Relaxed structures from a DFT study of these cases:
- (dimethylamino)trimethylsilane adsorbed on hydroxylated rutile SnO2(110), with 4.7 terminal OH and 4.7 bridging OH per nm²
- the reaction SiMe3(NMe2) → SiC5H15N(H)* (in which the surface's O-H bond parts, with what it took from the surface in brackets; SiMe3(NMe2) = (dimethylamino)trimethylsilane) on hydroxylated rutile SnO2(110), with 4.7 terminal OH and 4.7 bridging OH per nm²
- the reaction O-H* + SiMe3(NMe2) → O-SiMe3* + HNMe2 (SiMe3(NMe2) = (dimethylamino)trimethylsilane) on hydroxylated rutile SnO2(110), with 4.7 terminal OH and 4.7 bridging OH per nm²

They can include metastable forms and reference structures, such as a clean host or a free molecule. Learned potentials proposed many of the starting structures, and made any amorphous part.

A slab (C5H39NO108SiSn48), relaxed in r2SCAN+rVV10 with the first 90 atoms held:
202
Lattice="11.7086 0 0 4.0184 10.9974 0 0 0 35" pbc="T T F"
H 0.828 0.143 6.003
H 3.453 1.976 6.006
H 6.062 3.806 6
H 8.692 5.643 6.003
H 11.317 7.475 6.007
H 13.927 9.304 6.001
O 2.922 1.295 6.444
O 5.537 3.125 6.444
O 8.164 4.962 6.444
O 10.786 6.794 6.445
O 13.402 8.622 6.445
O 4.319 10.459 6.444
H 6.565 1.755 6.693
H 9.187 3.588 6.692
H 11.807 5.422 6.694
H 2.718 7.256 6.695
H 5.341 9.089 6.694
H 7.963 10.921 6.693
O 7.095 1.01 7.107
O 9.716 2.843 7.107
O 12.337 4.676 7.109
O 3.249 6.51 7.108
O 5.871 8.343 7.108
O 8.492 10.176 7.108
O 9.669 0.12 8.24
O 12.29 1.953 8.241
O 3.202 3.786 8.242
O 5.824 5.618 8.24
O 8.445 7.452 8.241
O 11.066 9.284 8.242
Sn 2.659 1.777 8.392
Sn 5.279 3.61 8.392
Sn 7.901 5.443 8.391
Sn 10.522 7.275 8.392
Sn 13.143 9.109 8.392
Sn 4.056 10.942 8.392
Sn 8.5 1.793 8.464
Sn 11.122 3.626 8.466
Sn 2.034 5.459 8.466
Sn 4.655 7.292 8.465
Sn 7.277 9.125 8.466
Sn 9.898 10.958 8.466
O 4.719 1.633 8.638
O 7.339 3.466 8.635
O 9.961 5.299 8.638
O 12.582 7.132 8.638
O 3.494 8.965 8.635
O 6.116 10.798 8.637
O 7.262 0.776 9.745
O 9.883 2.609 9.745
O 12.504 4.442 9.746
O 3.417 6.274 9.746
O 6.038 8.107 9.745
O 8.659 9.94 9.746
O 11.658 0.071 10.449
O 2.571 1.904 10.45
O 5.192 3.738 10.449
O 7.813 5.57 10.449
O 10.434 7.403 10.45
O 13.056 9.236 10.45
Sn 1.314 0.911 11.747
O 5.114 1.058 11.712
Sn 3.936 2.744 11.747
O 7.735 2.891 11.712
Sn 6.556 4.577 11.747
O 10.356 4.724 11.713
Sn 9.178 6.41 11.747
O 12.977 6.557 11.713
Sn 11.799 8.243 11.747
O 3.89 8.39 11.713
Sn 14.42 10.076 11.748
O 6.511 10.223 11.714
Sn 7.173 0.904 11.802
Sn 9.794 2.737 11.802
Sn 12.415 4.57 11.802
Sn 3.328 6.403 11.802
Sn 5.949 8.236 11.802
Sn 8.57 10.069 11.802
O 9.226 0.759 11.857
O 11.847 2.592 11.857
O 2.76 4.425 11.858
O 5.381 6.258 11.858
O 8.002 8.091 11.858
O 10.623 9.924 11.857
O 2.657 1.782 13.054
O 5.278 3.615 13.054
O 7.899 5.448 13.054
O 10.52 7.28 13.054
O 13.141 9.114 13.054
O 4.054 10.947 13.054
O 7.128 0.965 13.864
O 9.741 2.793 13.856
O 12.374 4.637 13.851
O 3.296 6.476 13.865
O 5.904 8.294 13.872
O 8.525 10.128 13.864
Sn 11.7 0.01 15.094
O 9.642 0.159 15.116
Sn 2.613 1.847 15.094
O 12.262 1.997 15.104
Sn 5.235 3.678 15.098
Sn 11.084 3.674 15.125
O 3.179 3.831 15.102
Sn 7.854 5.509 15.096
Sn 13.722 5.517 15.132
O 5.797 5.66 15.119
Sn 10.475 7.345 15.095
O 8.419 7.49 15.119
Sn 13.102 9.173 15.099
O 11.049 9.324 15.122
Sn 5.847 0.008 15.158
O 4.67 1.695 15.235
Sn 8.464 1.84 15.161
O 7.289 3.525 15.229
O 9.913 5.359 15.222
O 12.534 7.191 15.232
Sn 4.625 7.342 15.183
O 3.446 9.024 15.23
Sn 7.239 9.173 15.166
O 6.067 10.862 15.229
O 12.434 4.559 16.445
O 7.203 0.869 16.499
O 9.818 2.722 16.483
O 3.326 6.374 16.52
O 5.956 8.209 16.516
O 8.612 10.013 16.479
O 11.625 0.097 17.186
O 2.531 1.97 17.187
O 5.16 3.794 17.199
O 7.799 5.593 17.193
O 10.429 7.415 17.203
O 13.065 9.231 17.211
O 6.494 10.303 18.339
Sn 1.289 0.943 18.432
O 5.057 1.106 18.377
Sn 3.914 2.774 18.442
O 7.708 2.958 18.435
Sn 12.39 4.601 18.439
Sn 7.127 0.974 18.538
Sn 9.762 2.794 18.513
Sn 6.53 4.625 18.459
O 10.351 4.807 18.475
Sn 9.134 6.461 18.452
Sn 11.77 8.285 18.451
O 3.812 8.418 18.522
Sn 8.538 10.116 18.511
Sn 14.401 10.124 18.467
Sn 3.303 6.428 18.572
O 12.925 6.589 18.61
Sn 5.898 8.309 18.566
O 9.213 0.802 18.746
O 11.836 2.616 18.651
O 2.713 4.42 18.727
O 5.378 6.295 18.724
O 7.977 8.116 18.702
O 10.609 9.95 18.7
O 2.651 1.785 19.881
O 5.298 3.578 19.875
O 7.93 5.423 19.87
O 10.484 7.337 19.9
O 13.08 9.198 19.911
O 4.092 10.922 19.859
H 4.645 10.173 20.234
H 3.137 1.076 20.346
H 5.834 2.835 20.262
H 8.455 4.694 20.275
H 10.969 6.641 20.367
H 12.586 9.908 20.351
O 6.863 1.291 20.543
O 9.701 3.258 20.547
O 5.721 8.844 20.54
O 8.316 10.417 20.543
O 3.208 6.453 20.604
O 12.015 4.479 20.716
H 6.545 9.329 20.728
H 6.13 0.71 20.802
H 11.155 3.934 20.772
H 12.723 3.894 21.02
H 8.769 9.711 21.019
H 9.317 2.53 21.051
H 3.313 8.786 21.712
H 3.224 3.599 21.79
H 6.081 5.285 21.82
H 13.047 7.537 21.754
H 5.974 7.037 21.904
Si 3.777 5.949 21.979
C 5.579 6.112 22.329
C 3.113 4.323 22.604
C 13.168 7.294 22.807
C 3.481 8.606 22.771
H 2.061 4.344 22.896
H 12.73 6.319 23.016
H 4.551 8.613 22.962
N 2.917 7.268 23.114
H 3.694 3.943 23.448
H 5.827 6.04 23.391
H 12.692 8.055 23.43
H 14.685 9.365 23.372
C 3.122 6.988 24.551
H 2.695 6.017 24.795
H 4.188 6.983 24.768
H 14.342 7.762 25.146
